Relaxed structures from a DFT study of Al on Ga's site at the threading edge (a-type) dislocation in GaN (P63mc)

They can include metastable forms and reference structures, such as a clean host or a free molecule. Learned potentials proposed many of the starting structures, and made any amorphous part.

Carriers that the clean core traps (340 Ga and 340 N atoms, charge -2), relaxed in r2SCAN:
680
Lattice="27.1075 0 -0.0001 1.6682 27.6389 -0.0003 0 0 10.3674" pbc="T T T"
Ga 19.481 0.187 0.001
Ga 22.838 0.226 0
Ga 16.121 0.281 0
Ga 26.236 0.378 0
Ga 12.719 0.482 0
Ga 2.537 0.555 0
Ga 5.94 0.701 0
Ga 9.315 0.674 0
Ga 7.634 3.465 0.001
Ga 18.027 8.42 0
Ga 21.158 8.378 -0.001
Ga 14.935 8.547 -0.001
Ga 19.621 11.164 0
Ga 22.696 11.163 0
Ga 16.576 11.29 0
Ga 13.751 17.235 0
Ga 4.519 17.373 0.001
Ga 7.613 17.424 0.001
Ga 10.704 17.377 0.002
Ga 15.436 19.964 0
Ga 2.877 20.085 0
Ga 12.339 20.104 0.001
Ga 6.031 20.168 0.001
Ga 9.194 20.175 0.001
Ga 21.121 22.307 0.038
Ga 17.553 22.562 0
Ga 7.614 22.91 0
Ga 10.889 22.882 -0.001
Ga 19.436 25.126 0.006
Ga 22.845 25.098 0.005
Ga 16.009 25.344 0.002
Ga 26.279 25.279 0.001
Ga 2.575 25.458 0
Ga 12.621 25.536 0
Ga 5.945 25.592 -0.001
Ga 9.28 25.624 0
Ga 21.165 19.247 0.101
N 18.028 8.429 1.948
N 21.158 8.383 1.948
N 24.293 8.433 1.947
N 14.936 8.566 1.946
N 27.396 8.576 1.944
N 3.307 8.804 1.932
N 11.922 8.783 1.936
N 6.136 9.188 1.884
N 9.093 9.168 1.887
N 19.626 11.177 1.94
N 22.692 11.176 1.939
N 16.587 11.309 1.941
N 25.737 11.307 1.939
N 1.623 11.539 1.937
N 13.598 11.532 1.94
N 4.564 11.827 1.922
N 10.663 11.814 1.924
N 7.617 11.939 1.918
N 21.158 13.921 1.927
N 18.143 14.034 1.932
N 24.177 14.022 1.93
N 15.175 14.288 1.94
N 27.149 14.281 1.938
N 3.022 14.523 1.935
N 12.199 14.521 1.937
N 6.072 14.658 1.934
N 9.157 14.657 1.934
N 19.674 16.717 1.913
N 22.645 16.698 1.91
N 16.749 17.038 1.936
N 25.57 17.017 1.933
N 1.459 17.242 1.939
N 13.757 17.254 1.942
N 4.515 17.383 1.942
N 7.613 17.432 1.943
N 10.708 17.389 1.943
N 21.167 19.48 1.911
N 23.904 19.75 1.922
N 18.414 19.776 1.927
N 26.897 19.947 1.936
N 15.417 19.975 1.94
N 2.886 20.086 1.944
N 12.33 20.107 1.947
N 6.033 20.166 1.948
N 9.191 20.174 1.949
N 19.483 0.166 1.968
N 22.837 0.201 1.966
N 16.125 0.255 1.968
N 26.234 0.344 1.963
N 12.723 0.449 1.967
N 2.534 0.519 1.964
N 9.315 0.648 1.971
N 5.939 0.675 1.971
N 17.843 2.916 1.962
N 21.154 2.888 1.962
N 24.481 2.947 1.961
N 14.504 3.033 1.964
N 0.744 3.084 1.961
N 11.103 3.233 1.968
N 4.16 3.272 1.966
N 7.635 3.452 1.983
N 19.531 5.626 1.957
N 22.784 5.633 1.956
N 16.274 5.698 1.958
N 26.058 5.718 1.956
N 12.981 5.85 1.96
N 2.266 5.879 1.957
N 9.594 6.122 1.968
N 5.665 6.153 1.965
N 21.13 22.311 2.003
N 17.551 22.54 1.965
N 24.735 22.502 1.962
N 14.179 22.748 1.958
N 28.125 22.697 1.955
N 4.332 22.833 1.956
N 7.613 22.894 1.957
N 10.885 22.866 1.958
N 19.437 25.106 1.977
N 22.847 25.079 1.976
N 26.282 25.247 1.965
N 16.008 25.314 1.967
N 2.576 25.425 1.961
N 12.62 25.51 1.965
N 5.943 25.565 1.962
N 9.279 25.6 1.964
Ga 19.491 2.015 2.592
Ga 22.826 2.047 2.592
Ga 16.15 2.104 2.592
Ga 26.196 2.181 2.592
Ga 12.763 2.296 2.594
Ga 2.492 2.36 2.593
Ga 5.926 2.54 2.597
Ga 9.335 2.513 2.598
Ga 21.157 4.729 2.592
Ga 17.883 4.758 2.591
Ga 24.442 4.786 2.59
Ga 0.653 4.919 2.588
Ga 14.587 4.874 2.59
Ga 4.041 5.114 2.589
Ga 11.218 5.078 2.591
Ga 7.648 5.331 2.63
Ga 16.433 7.536 2.593
Ga 19.578 7.464 2.593
Ga 22.741 7.471 2.593
Ga 25.895 7.553 2.592
Ga 1.895 7.7 2.59
Ga 13.336 7.676 2.592
Ga 4.901 7.91 2.584
Ga 10.327 7.888 2.587
Ga 21.159 10.215 2.593
Ga 18.069 10.263 2.594
Ga 24.252 10.266 2.592
Ga 15.021 10.405 2.592
Ga 27.308 10.413 2.591
Ga 3.196 10.639 2.585
Ga 12.03 10.622 2.587
Ga 6.117 10.969 2.584
Ga 9.109 10.954 2.586
Ga 19.623 13 2.589
Ga 22.693 12.998 2.589
Ga 16.59 13.142 2.59
Ga 25.734 13.138 2.589
Ga 1.607 13.379 2.587
Ga 13.614 13.376 2.588
Ga 4.582 13.635 2.589
Ga 10.643 13.626 2.59
Ga 7.615 13.735 2.589
Ga 21.155 15.728 2.581
Ga 24.191 15.841 2.583
Ga 18.129 15.856 2.584
Ga 15.187 16.134 2.588
Ga 27.137 16.124 2.586
Ga 3.024 16.35 2.59
Ga 12.196 16.35 2.592
Ga 6.075 16.476 2.592
Ga 9.151 16.475 2.592
Ga 19.714 18.53 2.563
Ga 22.607 18.505 2.561
Ga 16.851 18.887 2.587
Ga 25.465 18.862 2.584
Ga 1.375 19.078 2.588
Ga 13.837 19.092 2.591
Ga 4.478 19.213 2.59
Ga 10.745 19.22 2.592
Ga 7.614 19.261 2.591
Ga 19.205 21.496 2.577
Ga 23.076 21.458 2.575
Ga 26.499 21.749 2.577
Ga 15.796 21.784 2.58
Ga 2.712 21.911 2.585
Ga 12.498 21.936 2.587
Ga 5.987 21.998 2.588
Ga 9.241 22.007 2.589
Ga 21.137 24.174 2.593
Ga 24.606 24.328 2.588
Ga 17.672 24.372 2.589
Ga 28.025 24.523 2.588
Ga 14.27 24.583 2.589
Ga 4.289 24.668 2.589
Ga 7.617 24.734 2.59
Ga 10.93 24.706 2.59
Ga 22.831 26.938 2.592
Ga 19.457 26.966 2.592
Ga 26.234 27.083 2.591
Ga 16.052 27.158 2.592
Ga 2.535 27.26 2.591
Ga 5.933 27.412 2.591
Ga 12.65 27.359 2.592
Ga 9.29 27.452 2.592
Ga 7.608 8.395 2.693
N 21.158 4.745 4.549
N 17.886 4.774 4.55
N 24.439 4.806 4.548
N 0.646 4.942 4.547
N 16.442 7.532 4.539
N 19.58 7.466 4.541
N 22.739 7.473 4.54
N 25.886 7.553 4.536
N 1.875 7.691 4.529
N 13.355 7.665 4.532
N 4.868 7.889 4.514
N 10.358 7.864 4.519
N 7.606 8.159 4.504
N 21.158 10.207 4.534
N 18.064 10.251 4.535
N 24.256 10.256 4.533
N 15.015 10.386 4.533
N 27.313 10.396 4.531
N 3.202 10.621 4.525
N 12.023 10.602 4.528
N 6.127 10.941 4.502
N 9.098 10.924 4.505
N 19.615 12.982 4.526
N 22.7 12.981 4.526
N 16.573 13.119 4.529
N 25.75 13.116 4.527
N 1.623 13.357 4.53
N 13.598 13.352 4.532
N 4.595 13.616 4.522
N 10.629 13.606 4.524
N 7.614 13.718 4.519
N 21.154 15.7 4.509
N 18.109 15.826 4.516
N 24.209 15.812 4.514
N 15.174 16.108 4.532
N 27.149 16.1 4.529
N 3.035 16.332 4.531
N 12.185 16.331 4.533
N 6.08 16.463 4.531
N 9.146 16.462 4.532
N 19.68 18.473 4.479
N 22.636 18.45 4.476
N 25.466 18.834 4.523
N 16.851 18.857 4.528
N 1.377 19.062 4.535
N 13.836 19.074 4.538
N 4.479 19.206 4.539
N 10.744 19.211 4.54
N 7.614 19.256 4.54
N 26.505 21.759 4.548
N 2.713 21.921 4.548
N 12.498 21.941 4.55
N 5.988 22.006 4.548
N 9.241 22.013 4.549
N 19.493 2.039 4.556
N 16.151 2.13 4.557
N 22.828 2.073 4.555
N 26.195 2.213 4.553
N 12.763 2.326 4.559
N 2.49 2.392 4.557
N 9.335 2.534 4.569
N 5.924 2.559 4.568
N 14.593 4.892 4.55
N 4.036 5.137 4.554
N 11.22 5.1 4.557
N 7.64 5.328 4.594
N 19.177 21.519 4.561
N 23.107 21.485 4.556
N 15.79 21.79 4.552
N 21.136 24.188 4.575
N 17.668 24.406 4.56
N 24.611 24.367 4.558
N 14.267 24.607 4.555
N 28.027 24.554 4.552
N 4.291 24.691 4.552
N 10.928 24.723 4.554
N 7.618 24.751 4.553
N 19.456 26.992 4.563
N 22.832 26.964 4.562
N 26.237 27.12 4.556
N 16.048 27.19 4.559
N 2.537 27.295 4.555
N 5.934 27.438 4.558
N 12.647 27.384 4.559
N 9.289 27.473 4.559
Ga 19.482 0.187 5.184
Ga 22.838 0.226 5.184
Ga 16.121 0.281 5.184
Ga 26.236 0.378 5.183
Ga 12.719 0.482 5.184
Ga 2.537 0.555 5.184
Ga 5.94 0.701 5.184
Ga 9.315 0.674 5.184
Ga 17.842 2.934 5.182
Ga 21.154 2.905 5.182
Ga 24.482 2.97 5.181
Ga 0.746 3.115 5.18
Ga 14.501 3.057 5.181
Ga 4.164 3.31 5.18
Ga 11.099 3.268 5.181
Ga 7.634 3.465 5.185
Ga 19.531 5.632 5.181
Ga 22.785 5.641 5.18
Ga 16.273 5.703 5.179
Ga 26.059 5.728 5.177
Ga 2.272 5.889 5.17
Ga 12.976 5.856 5.172
Ga 9.566 6.144 5.169
Ga 5.694 6.18 5.167
Ga 18.027 8.42 5.184
Ga 21.158 8.378 5.183
Ga 24.294 8.426 5.182
Ga 14.935 8.548 5.183
Ga 27.397 8.561 5.181
Ga 3.307 8.777 5.176
Ga 11.921 8.753 5.179
Ga 6.166 9.134 5.153
Ga 9.059 9.111 5.155
Ga 19.621 11.164 5.184
Ga 22.696 11.163 5.183
Ga 16.576 11.29 5.184
Ga 25.748 11.289 5.182
Ga 1.635 11.514 5.178
Ga 13.586 11.506 5.18
Ga 4.582 11.798 5.175
Ga 10.644 11.784 5.176
Ga 7.617 11.912 5.173
Ga 21.158 13.905 5.181
Ga 18.13 14.014 5.182
Ga 24.191 14.004 5.181
Ga 15.159 14.264 5.18
Ga 27.165 14.259 5.179
Ga 3.038 14.501 5.181
Ga 12.183 14.498 5.182
Ga 6.079 14.641 5.181
Ga 9.15 14.64 5.181
Ga 19.663 16.686 5.177
Ga 22.655 16.67 5.176
Ga 16.742 17.018 5.179
Ga 25.577 17 5.177
Ga 1.464 17.226 5.182
Ga 13.751 17.235 5.184
Ga 4.519 17.373 5.184
Ga 7.613 17.424 5.185
Ga 10.704 17.377 5.185
Ga 23.872 19.728 5.175
Ga 18.445 19.752 5.179
Ga 26.877 19.939 5.181
Ga 15.436 19.964 5.184
Ga 2.877 20.086 5.183
Ga 12.339 20.104 5.185
Ga 6.031 20.168 5.184
Ga 9.194 20.175 5.185
Ga 21.121 22.308 5.222
Ga 24.729 22.524 5.18
Ga 17.553 22.562 5.184
Ga 28.118 22.719 5.18
Ga 14.185 22.766 5.182
Ga 4.33 22.853 5.182
Ga 7.614 22.91 5.183
Ga 10.889 22.882 5.183
Ga 19.436 25.126 5.19
Ga 22.845 25.099 5.189
Ga 16.009 25.344 5.185
Ga 26.279 25.279 5.185
Ga 2.575 25.458 5.183
Ga 12.621 25.536 5.184
Ga 5.945 25.592 5.183
Ga 9.28 25.624 5.184
Ga 21.166 19.246 5.285
N 26.234 0.344 7.147
N 2.534 0.519 7.148
N 17.843 2.916 7.146
N 21.154 2.888 7.145
N 24.481 2.947 7.145
N 14.504 3.033 7.147
N 0.744 3.084 7.145
N 4.16 3.272 7.15
N 19.531 5.626 7.141
N 22.784 5.633 7.14
N 16.274 5.698 7.142
N 26.058 5.718 7.14
N 12.981 5.85 7.144
N 2.266 5.879 7.141
N 5.665 6.153 7.149
N 18.028 8.429 7.132
N 21.158 8.383 7.132
N 24.293 8.433 7.131
N 14.936 8.566 7.13
N 27.396 8.576 7.127
N 3.307 8.804 7.116
N 11.922 8.783 7.12
N 6.136 9.188 7.068
N 9.093 9.168 7.071
N 19.626 11.177 7.124
N 22.692 11.176 7.123
N 16.587 11.309 7.125
N 25.737 11.307 7.123
N 1.623 11.539 7.121
N 13.598 11.532 7.123
N 4.564 11.827 7.106
N 10.663 11.814 7.108
N 7.617 11.939 7.101
N 21.158 13.921 7.111
N 18.143 14.034 7.116
N 24.177 14.022 7.114
N 15.175 14.288 7.124
N 27.149 14.281 7.121
N 3.022 14.523 7.119
N 12.199 14.521 7.121
N 6.072 14.658 7.117
N 9.157 14.657 7.118
N 19.674 16.717 7.097
N 22.645 16.698 7.094
N 16.749 17.038 7.12
N 25.57 17.017 7.117
N 1.459 17.242 7.123
N 13.757 17.254 7.125
N 4.515 17.383 7.125
N 7.613 17.432 7.126
N 10.708 17.389 7.127
N 21.167 19.481 7.095
N 18.414 19.776 7.11
N 23.905 19.75 7.106
N 26.897 19.947 7.12
N 15.417 19.975 7.124
N 2.886 20.086 7.128
N 12.33 20.107 7.13
N 6.033 20.166 7.132
N 9.191 20.174 7.132
N 17.551 22.54 7.149
N 24.736 22.502 7.145
N 14.179 22.748 7.142
N 28.125 22.697 7.139
N 4.332 22.833 7.139
N 7.613 22.894 7.141
N 10.885 22.866 7.142
N 26.282 25.247 7.148
N 2.576 25.425 7.144
N 12.62 25.51 7.148
N 5.943 25.565 7.146
N 9.279 25.6 7.148
N 19.483 0.166 7.152
N 22.837 0.201 7.15
N 16.125 0.255 7.151
N 12.723 0.449 7.151
N 9.315 0.648 7.155
N 5.939 0.675 7.154
N 11.103 3.233 7.152
N 7.635 3.452 7.167
N 9.594 6.122 7.152
N 21.131 22.311 7.187
N 19.437 25.106 7.16
N 22.847 25.079 7.16
N 16.008 25.314 7.151
Ga 19.714 18.53 7.747
Ga 22.607 18.505 7.744
Ga 19.491 2.015 7.776
Ga 22.826 2.047 7.775
Ga 16.15 2.104 7.776
Ga 26.196 2.181 7.775
Ga 12.763 2.296 7.777
Ga 2.492 2.36 7.777
Ga 5.926 2.54 7.781
Ga 9.335 2.513 7.781
Ga 21.157 4.729 7.775
Ga 17.883 4.758 7.775
Ga 24.442 4.786 7.774
Ga 0.653 4.919 7.772
Ga 14.587 4.874 7.773
Ga 4.041 5.114 7.773
Ga 11.218 5.078 7.775
Ga 7.648 5.331 7.813
Ga 16.433 7.536 7.777
Ga 19.578 7.464 7.777
Ga 22.741 7.471 7.776
Ga 25.895 7.553 7.775
Ga 1.895 7.7 7.773
Ga 13.336 7.676 7.776
Ga 4.901 7.91 7.768
Ga 10.327 7.888 7.771
Ga 21.159 10.215 7.776
Ga 18.069 10.263 7.777
Ga 24.252 10.266 7.776
Ga 15.021 10.405 7.776
Ga 27.308 10.413 7.774
Ga 3.196 10.639 7.769
Ga 12.03 10.622 7.771
Ga 6.117 10.969 7.768
Ga 9.109 10.954 7.769
Ga 19.623 13 7.773
Ga 22.693 12.998 7.772
Ga 16.59 13.142 7.774
Ga 25.734 13.138 7.773
Ga 1.607 13.379 7.771
Ga 13.614 13.376 7.772
Ga 4.582 13.635 7.773
Ga 10.643 13.626 7.774
Ga 7.615 13.735 7.773
Ga 21.155 15.728 7.765
Ga 24.19 15.841 7.767
Ga 18.129 15.856 7.768
Ga 15.187 16.134 7.772
Ga 27.137 16.124 7.77
Ga 3.024 16.35 7.774
Ga 12.196 16.35 7.775
Ga 6.075 16.476 7.775
Ga 9.151 16.475 7.776
Ga 16.851 18.887 7.771
Ga 25.465 18.862 7.767
Ga 1.375 19.078 7.772
Ga 13.837 19.092 7.775
Ga 4.478 19.213 7.774
Ga 10.745 19.22 7.775
Ga 7.614 19.261 7.775
Ga 19.205 21.496 7.761
Ga 23.077 21.458 7.759
Ga 26.499 21.749 7.761
Ga 15.796 21.784 7.764
Ga 2.712 21.911 7.768
Ga 12.498 21.936 7.77
Ga 5.987 21.998 7.772
Ga 9.241 22.007 7.773
Ga 21.137 24.174 7.777
Ga 24.607 24.328 7.772
Ga 17.672 24.372 7.773
Ga 28.025 24.523 7.771
Ga 14.27 24.583 7.773
Ga 4.289 24.668 7.773
Ga 7.617 24.734 7.774
Ga 10.93 24.706 7.774
Ga 22.831 26.938 7.776
Ga 19.457 26.965 7.776
Ga 26.234 27.083 7.775
Ga 16.052 27.158 7.776
Ga 2.535 27.26 7.775
Ga 5.933 27.412 7.775
Ga 12.65 27.359 7.776
Ga 9.29 27.452 7.776
Ga 7.608 8.395 7.877
N 19.493 2.039 9.74
N 16.151 2.13 9.74
N 22.828 2.073 9.738
N 26.195 2.213 9.736
N 12.763 2.326 9.742
N 2.49 2.392 9.74
N 21.158 4.745 9.733
N 17.886 4.774 9.734
N 24.439 4.806 9.731
N 0.646 4.942 9.731
N 14.593 4.892 9.734
N 4.036 5.137 9.737
N 11.22 5.1 9.74
N 16.442 7.532 9.722
N 19.58 7.466 9.724
N 22.739 7.473 9.723
N 25.886 7.553 9.72
N 1.875 7.691 9.712
N 13.355 7.665 9.716
N 4.868 7.888 9.698
N 10.358 7.864 9.702
N 7.606 8.159 9.688
N 21.159 10.207 9.718
N 18.064 10.251 9.718
N 24.256 10.256 9.717
N 15.015 10.386 9.717
N 27.313 10.396 9.715
N 3.202 10.621 9.709
N 12.023 10.602 9.712
N 6.127 10.941 9.686
N 9.098 10.924 9.689
N 19.615 12.982 9.71
N 22.7 12.981 9.709
N 16.574 13.119 9.713
N 25.75 13.116 9.711
N 1.623 13.357 9.713
N 13.598 13.352 9.716
N 4.595 13.616 9.706
N 10.629 13.606 9.708
N 7.614 13.718 9.703
N 21.154 15.7 9.693
N 18.109 15.826 9.7
N 24.208 15.812 9.698
N 15.174 16.108 9.715
N 27.149 16.1 9.712
N 3.035 16.332 9.715
N 12.185 16.331 9.717
N 6.08 16.463 9.715
N 9.146 16.462 9.716
N 19.68 18.473 9.663
N 22.636 18.451 9.659
N 25.465 18.834 9.707
N 16.85 18.857 9.712
N 1.376 19.062 9.719
N 13.836 19.074 9.722
N 4.479 19.206 9.723
N 10.744 19.21 9.724
N 7.614 19.256 9.724
N 19.177 21.518 9.744
N 23.108 21.485 9.739
N 15.79 21.79 9.736
N 26.505 21.759 9.732
N 2.713 21.92 9.732
N 12.498 21.941 9.734
N 5.987 22.006 9.732
N 9.241 22.013 9.732
N 17.668 24.406 9.743
N 24.611 24.367 9.741
N 14.267 24.607 9.739
N 28.027 24.554 9.736
N 4.291 24.691 9.736
N 10.928 24.723 9.738
N 7.618 24.751 9.737
N 19.456 26.991 9.746
N 22.832 26.964 9.746
N 26.237 27.12 9.739
N 16.048 27.19 9.742
N 2.537 27.295 9.738
N 5.934 27.438 9.742
N 12.647 27.384 9.743
N 9.289 27.473 9.743
N 9.335 2.534 9.752
N 5.924 2.559 9.752
N 7.64 5.328 9.778
N 21.136 24.187 9.759
Ga 6.166 9.134 10.337
Ga 9.059 9.111 10.339
Ga 17.842 2.934 10.366
Ga 21.154 2.905 10.366
Ga 24.482 2.97 10.365
Ga 0.746 3.115 10.364
Ga 14.501 3.057 10.365
Ga 4.164 3.31 10.364
Ga 11.099 3.268 10.365
Ga 19.531 5.632 10.365
Ga 22.785 5.641 10.364
Ga 16.273 5.703 10.362
Ga 26.059 5.728 10.36
Ga 2.272 5.889 10.353
Ga 12.976 5.856 10.356
Ga 9.566 6.144 10.352
Ga 5.694 6.18 10.351
Ga 24.294 8.426 10.366
Ga 27.397 8.561 10.364
Ga 3.307 8.777 10.36
Ga 11.921 8.753 10.363
Ga 25.748 11.289 10.366
Ga 1.635 11.514 10.362
Ga 13.586 11.506 10.364
Ga 4.582 11.798 10.358
Ga 10.644 11.784 10.36
Ga 7.617 11.912 10.357
Ga 21.158 13.905 10.365
Ga 18.13 14.014 10.366
Ga 24.191 14.004 10.365
Ga 15.159 14.264 10.364
Ga 27.165 14.259 10.362
Ga 3.038 14.501 10.364
Ga 12.183 14.498 10.366
Ga 6.079 14.641 10.364
Ga 9.15 14.64 10.365
Ga 19.663 16.686 10.361
Ga 22.655 16.67 10.36
Ga 16.742 17.018 10.363
Ga 25.577 17 10.36
Ga 1.464 17.225 10.366
Ga 23.872 19.728 10.359
Ga 18.445 19.753 10.363
Ga 26.877 19.939 10.364
Ga 24.73 22.524 10.364
Ga 28.118 22.719 10.364
Ga 14.185 22.766 10.365
Ga 4.33 22.853 10.366
